Relaxed structures: Pm-3n Mo3Si(100) on P-6m2 WN(0001)

3 cells of Mo3Si(100) on 10 of WN(0001), with [010] along [1-100]; the film is strained by +0.9% and −2.9% in the plane and +0.6% along its normal. The learned potential PET-MAD placed the film on the substrate, for up to three pairs of terminations. DFT then relaxed up to 6 Å on each side of the interface, with the rest of the substrate held and the rest of the film rigid, and the same atoms of each slab alone.

The interface (45 Mo, 40 N, 15 Si and 40 W atoms), relaxed in r2SCAN+rVV10:
140
Lattice="0 4.9275 0 -14.2244 0 0 0 0 35.84" pbc="T T F"
N -14.218 1.647 6.54
N -11.373 1.647 6.54
N -8.528 1.647 6.54
N -5.683 1.647 6.54
N -2.838 1.647 6.54
N -12.796 4.111 6.54
N -9.951 4.111 6.54
N -7.106 4.111 6.54
N -4.261 4.111 6.54
N -1.416 4.111 6.54
W -14.219 0.004 7.67
W -11.374 0.004 7.67
W -8.529 0.004 7.67
W -5.684 0.004 7.67
W -2.84 0.004 7.67
W -12.797 2.468 7.67
W -9.952 2.468 7.67
W -7.107 2.468 7.67
W -4.262 2.468 7.67
W -1.417 2.468 7.67
N -14.222 1.645 9.207
N -11.377 1.645 9.207
N -8.532 1.645 9.207
N -5.687 1.645 9.207
N -2.842 1.645 9.207
N -12.799 4.109 9.207
N -9.955 4.109 9.207
N -7.11 4.109 9.207
N -4.265 4.109 9.207
N -1.42 4.109 9.207
W -11.378 0.002 10.578
W -8.533 0.002 10.578
W -5.688 0.002 10.578
W -2.843 0.002 10.578
W 0.001 0.002 10.578
W -12.801 2.466 10.578
W -9.956 2.466 10.578
W -7.111 2.466 10.578
W -4.266 2.466 10.578
W -1.421 2.466 10.578
N -11.383 1.637 12.021
N -8.527 1.637 12.021
N -5.684 1.649 12.005
N -2.843 1.648 11.999
N -0.002 1.649 12.005
N -12.805 4.109 12.009
N -9.956 4.107 12.002
N -7.106 4.109 12.009
N -4.262 4.111 12
N -1.425 4.111 12
W -2.843 0.028 13.441
W -9.955 2.441 13.447
W -12.804 2.455 13.438
W -7.107 2.455 13.438
W -11.387 4.926 13.45
W -8.524 4.925 13.45
W -5.679 0.013 13.464
W -0.008 0.013 13.464
W -4.271 2.475 13.473
W -1.416 2.475 13.473
N -12.816 4.113 14.849
N -9.956 4.104 14.808
N -7.095 4.112 14.849
N -4.262 4.126 14.842
N -1.424 4.126 14.843
N -11.361 1.615 14.867
N -8.55 1.614 14.867
N -5.68 1.634 14.874
N -0.007 1.635 14.873
N -2.843 1.7 14.869
W -2.843 0.024 16.259
W -12.763 2.424 16.282
W -7.148 2.424 16.281
W -9.955 2.454 16.33
W -11.364 4.871 16.34
W -8.548 4.871 16.34
W -4.318 2.475 16.383
W -1.369 2.475 16.384
W -5.678 4.843 16.376
W -0.008 4.842 16.376
Si -2.839 3.574 18.445
Si -12.381 3.811 18.468
Si -7.521 3.814 18.467
Mo -4.011 1.111 18.628
Mo -1.667 1.11 18.63
Mo -13.524 1.307 18.562
Mo -6.378 1.31 18.562
Mo -11.144 1.4 18.577
Mo -8.758 1.401 18.578
Mo -9.951 3.894 19.243
Mo -5.191 3.669 19.42
Mo -0.487 3.666 19.419
Mo -12.322 0.049 20.89
Mo -7.58 0.05 20.89
Si -5.219 1.248 20.927
Si -0.459 1.247 20.927
Si -9.951 1.296 20.907
Mo -12.311 2.531 20.89
Mo -7.591 2.532 20.89
Mo -2.839 2.452 20.912
Mo -2.839 4.906 20.92
Mo -5.212 3.716 22.029
Mo -0.465 3.715 22.029
Mo -9.951 3.751 21.996
Mo -13.508 1.264 23.308
Mo -11.137 1.266 23.309
Mo -8.766 1.264 23.308
Mo -6.395 1.266 23.309
Mo -4.025 1.264 23.308
Mo -1.654 1.266 23.309
Si -12.321 3.729 23.309
Si -7.58 3.729 23.309
Si -2.838 3.729 23.309
Mo -9.95 3.729 24.516
Mo -5.209 3.729 24.516
Mo -0.467 3.729 24.516
Mo -12.321 0.029 25.747
Mo -7.58 0.029 25.747
Mo -2.838 0.029 25.747
Si -9.95 1.268 25.752
Si -5.208 1.268 25.752
Si -0.467 1.268 25.752
Mo -12.32 2.497 25.753
Mo -7.579 2.497 25.753
Mo -2.837 2.497 25.753
Mo -9.949 3.731 26.994
Mo -5.207 3.731 26.994
Mo -0.466 3.731 26.994
Mo -13.5 1.281 28.136
Mo -11.141 1.278 28.139
Mo -8.759 1.281 28.136
Mo -6.4 1.278 28.139
Mo -4.017 1.281 28.136
Mo -1.658 1.278 28.139
Si -12.321 3.743 28.302
Si -7.58 3.743 28.302
Si -2.838 3.743 28.302
Mo -9.948 3.648 29.327
Mo -5.206 3.648 29.327
Mo -0.465 3.648 29.327

The strained slab of Pm-3n Mo3Si(100) alone (45 Mo and 15 Si atoms), relaxed in r2SCAN+rVV10:
60
Lattice="0 4.9275 0 -14.2244 0 0 0 0 24" pbc="T T F"
Si -12.32 3.705 6.548
Si -7.579 3.706 6.548
Si -2.837 3.705 6.548
Mo -13.483 1.239 6.673
Mo -11.157 1.246 6.675
Mo -8.742 1.24 6.673
Mo -6.416 1.246 6.675
Mo -4 1.239 6.673
Mo -1.674 1.246 6.675
Mo -9.949 3.707 7.497
Mo -5.207 3.707 7.497
Mo -0.466 3.707 7.497
Mo -12.319 0.003 8.977
Mo -7.578 0.003 8.977
Mo -2.837 0.003 8.977
Si -9.949 1.244 8.971
Si -5.207 1.244 8.971
Si -0.466 1.244 8.971
Mo -12.32 2.485 8.976
Mo -7.579 2.485 8.976
Mo -2.838 2.485 8.976
Mo -9.949 3.706 10.091
Mo -5.208 3.706 10.091
Mo -0.466 3.706 10.091
Mo -13.506 1.242 11.389
Mo -11.135 1.244 11.389
Mo -8.764 1.242 11.389
Mo -6.394 1.244 11.389
Mo -4.023 1.242 11.389
Mo -1.652 1.244 11.389
Si -12.319 3.707 11.39
Si -7.578 3.707 11.39
Si -2.836 3.707 11.39
Mo -9.949 3.707 12.596
Mo -5.207 3.707 12.596
Mo -0.466 3.707 12.596
Mo -12.32 0.007 13.827
Mo -7.578 0.007 13.827
Mo -2.837 0.007 13.827
Si -9.948 1.246 13.832
Si -5.207 1.246 13.832
Si -0.465 1.246 13.832
Mo -12.319 2.475 13.833
Mo -7.577 2.475 13.833
Mo -2.836 2.475 13.833
Mo -9.947 3.709 15.074
Mo -5.206 3.709 15.074
Mo -0.464 3.709 15.074
Mo -13.499 1.258 16.216
Mo -11.14 1.256 16.219
Mo -8.757 1.258 16.216
Mo -6.398 1.256 16.219
Mo -4.016 1.258 16.216
Mo -1.657 1.256 16.219
Si -12.32 3.72 16.383
Si -7.578 3.72 16.383
Si -2.837 3.72 16.383
Mo -9.946 3.626 17.408
Mo -5.205 3.626 17.408
Mo -0.463 3.626 17.408

The interface (45 Mo, 40 N, 15 Si and 40 W atoms), relaxed in r2SCAN+rVV10:
140
Lattice="0 4.9275 0 -14.2244 0 0 0 0 35.84" pbc="T T F"
N -14.218 1.647 6.571
N -11.373 1.647 6.571
N -8.528 1.647 6.571
N -5.683 1.647 6.571
N -2.838 1.647 6.571
N -12.796 4.111 6.571
N -9.951 4.111 6.571
N -7.106 4.111 6.571
N -4.261 4.111 6.571
N -1.416 4.111 6.571
W -14.219 0.004 7.7
W -11.374 0.004 7.7
W -8.529 0.004 7.7
W -5.684 0.004 7.7
W -2.84 0.004 7.7
W -12.797 2.468 7.7
W -9.952 2.468 7.7
W -7.107 2.468 7.7
W -4.262 2.468 7.7
W -1.417 2.468 7.7
N -14.222 1.645 9.238
N -11.377 1.645 9.238
N -8.532 1.645 9.238
N -5.687 1.645 9.238
N -2.842 1.645 9.238
N -12.799 4.109 9.238
N -9.955 4.109 9.238
N -7.11 4.109 9.238
N -4.265 4.109 9.238
N -1.42 4.109 9.238
W -11.378 0.002 10.608
W -8.533 0.002 10.608
W -5.688 0.002 10.608
W -2.843 0.002 10.608
W 0.001 0.002 10.608
W -12.801 2.466 10.608
W -9.956 2.466 10.608
W -7.111 2.466 10.608
W -4.266 2.466 10.608
W -1.421 2.466 10.608
N -5.68 1.637 12.043
N -2.843 1.634 12.001
N -8.534 1.652 11.989
N -9.972 4.112 12.017
N -7.106 4.108 12.014
N -4.271 4.095 12.036
N -14.204 1.617 12.073
N -11.403 1.63 12.062
N -12.81 4.084 12.083
N -1.403 4.099 12.058
W -9.976 2.494 13.449
W -8.534 4.924 13.381
W -7.089 2.493 13.456
W -4.277 2.475 13.474
W -1.384 2.473 13.464
W -11.384 4.899 13.518
W -5.702 4.92 13.483
W -2.829 4.891 13.453
W -12.809 2.438 13.571
W 0.001 4.895 13.572
N -8.53 1.716 14.554
N -2.779 1.673 14.555
N -9.908 4.12 14.701
N -7.148 4.121 14.729
N -11.344 1.619 14.78
N -5.712 1.589 14.787
N -0.05 1.617 14.816
N -4.292 4.104 14.785
N -1.468 4.071 14.803
N -12.788 4.069 14.873
W -8.606 0.504 16.101
W -3.733 0.96 16.095
W -0.955 1.254 16.679
W -11.104 1.221 16.788
W -6.107 1.189 16.989
W -12.508 3.812 17.036
W -4.598 3.631 17.173
W -2.021 3.694 17.217
W -7.238 3.582 17.32
W -9.96 3.556 17.397
Mo -13.19 1.257 18.283
Mo -8.52 1.127 18.436
Mo -3.595 1.172 18.466
Mo -6.032 2.388 19.619
Mo -1.309 2.43 19.61
Si -8.454 3.634 19.641
Si -3.651 3.644 19.592
Si -13.211 3.675 19.59
Mo -10.857 4.867 19.647
Mo -6.039 4.857 19.605
Mo -1.313 4.892 19.625
Mo -10.859 2.397 19.656
Mo -13.195 1.19 20.841
Mo -8.452 1.182 20.887
Mo -3.665 1.182 20.896
Si -10.82 1.178 22.084
Si -6.063 1.172 22.071
Si -1.312 1.187 22.073
Mo -12.001 3.643 22.089
Mo -9.633 3.641 22.085
Mo -7.243 3.638 22.076
Mo -4.869 3.638 22.09
Mo -2.503 3.648 22.093
Mo -0.148 3.647 22.09
Mo -13.183 1.177 23.304
Mo -8.434 1.173 23.32
Mo -3.691 1.179 23.318
Mo -10.807 2.413 24.536
Mo -6.065 2.413 24.536
Mo -1.324 2.413 24.536
Si -13.178 3.642 24.535
Si -8.437 3.642 24.535
Si -3.696 3.642 24.535
Mo -10.808 4.873 24.536
Mo -6.066 4.873 24.536
Mo -1.325 4.873 24.536
Mo -13.177 1.178 25.785
Mo -8.436 1.178 25.785
Mo -3.694 1.178 25.785
Si -10.806 1.18 26.94
Si -6.065 1.18 26.94
Si -1.323 1.18 26.94
Mo -11.998 3.643 26.929
Mo -9.617 3.641 26.929
Mo -7.256 3.643 26.929
Mo -4.876 3.641 26.929
Mo -2.515 3.643 26.929
Mo -0.134 3.641 26.929
Mo -13.175 1.179 28.379
Mo -8.434 1.179 28.379
Mo -3.692 1.179 28.379
Mo -10.806 2.447 29.208
Mo -6.064 2.447 29.208
Mo -1.323 2.447 29.208
Mo -10.803 4.833 29.208
Mo -6.062 4.833 29.208
Mo -1.32 4.833 29.208
Si -13.177 3.642 29.322
Si -8.435 3.642 29.322
Si -3.694 3.642 29.322

The strained slab of Pm-3n Mo3Si(100) alone (45 Mo and 15 Si atoms), relaxed in r2SCAN+rVV10:
60
Lattice="0 4.9275 0 -14.2244 0 0 0 0 24" pbc="T T F"
Mo -12.955 0.859 6.629
Mo -8.214 0.859 6.625
Mo -3.472 0.859 6.625
Si -12.955 3.325 7.58
Si -8.216 3.325 7.583
Si -3.47 3.324 7.582
Mo -10.588 2.086 7.757
Mo -5.843 2.089 7.758
Mo -1.098 2.086 7.756
Mo -10.588 4.565 7.756
Mo -5.843 4.562 7.758
Mo -1.098 4.565 7.756
Mo -8.214 0.862 8.944
Mo -3.471 0.862 8.944
Mo -12.955 0.862 8.951
Mo -14.136 3.326 10.141
Mo -11.775 3.326 10.141
Mo -9.395 3.326 10.14
Mo -7.033 3.326 10.142
Mo -4.653 3.326 10.142
Mo -2.291 3.326 10.14
Si -10.583 0.863 10.162
Si -5.843 0.863 10.16
Si -1.102 0.863 10.162
Mo -12.955 0.862 11.423
Mo -8.214 0.862 11.421
Mo -3.472 0.862 11.421
Mo -10.584 2.096 12.609
Mo -5.843 2.096 12.609
Mo -1.101 2.096 12.609
Si -12.956 3.326 12.608
Si -8.214 3.326 12.608
Si -3.473 3.326 12.608
Mo -10.585 4.556 12.609
Mo -5.843 4.556 12.609
Mo -1.102 4.556 12.609
Mo -12.955 0.861 13.858
Mo -8.213 0.861 13.858
Mo -3.472 0.861 13.858
Si -10.584 0.863 15.013
Si -5.842 0.863 15.013
Si -1.101 0.863 15.013
Mo -14.136 3.325 15.002
Mo -11.775 3.326 15.002
Mo -9.395 3.325 15.002
Mo -7.034 3.326 15.002
Mo -4.653 3.325 15.002
Mo -2.292 3.326 15.002
Mo -12.952 0.862 16.452
Mo -8.211 0.862 16.452
Mo -3.469 0.862 16.452
Mo -10.583 2.131 17.281
Mo -5.841 2.131 17.281
Mo -1.1 2.131 17.281
Mo -10.58 4.516 17.281
Mo -5.839 4.516 17.281
Mo -1.097 4.516 17.281
Si -12.954 3.325 17.395
Si -8.213 3.325 17.395
Si -3.471 3.325 17.395
